Relaxed crystal structures

Ag2CdGeSe4 (Pc), relaxed in HSE06:
{"group": "Pn", "cell": {"a": 8.478, "b": 7.263, "c": 6.952, "beta": 89.76}, "sites": [["Ag", "2a", 0.25, 0.1751, 0], ["Cd", "2a", 0.7623, 0.1827, 0.9895], ["Ag", "2a", 0.004, 0.3522, 0.4818], ["Ge", "2a", 0.0067, 0.6788, 0.9854], ["Se", "2a", 0.0097, 0.3726, 0.8672], ["Se", "2a", 1.0039, 0.6861, 0.3266], ["Se", "2a", 0.2389, 0.8273, 0.8733], ["Se", "2a", 0.7736, 0.8289, 0.8786]]}
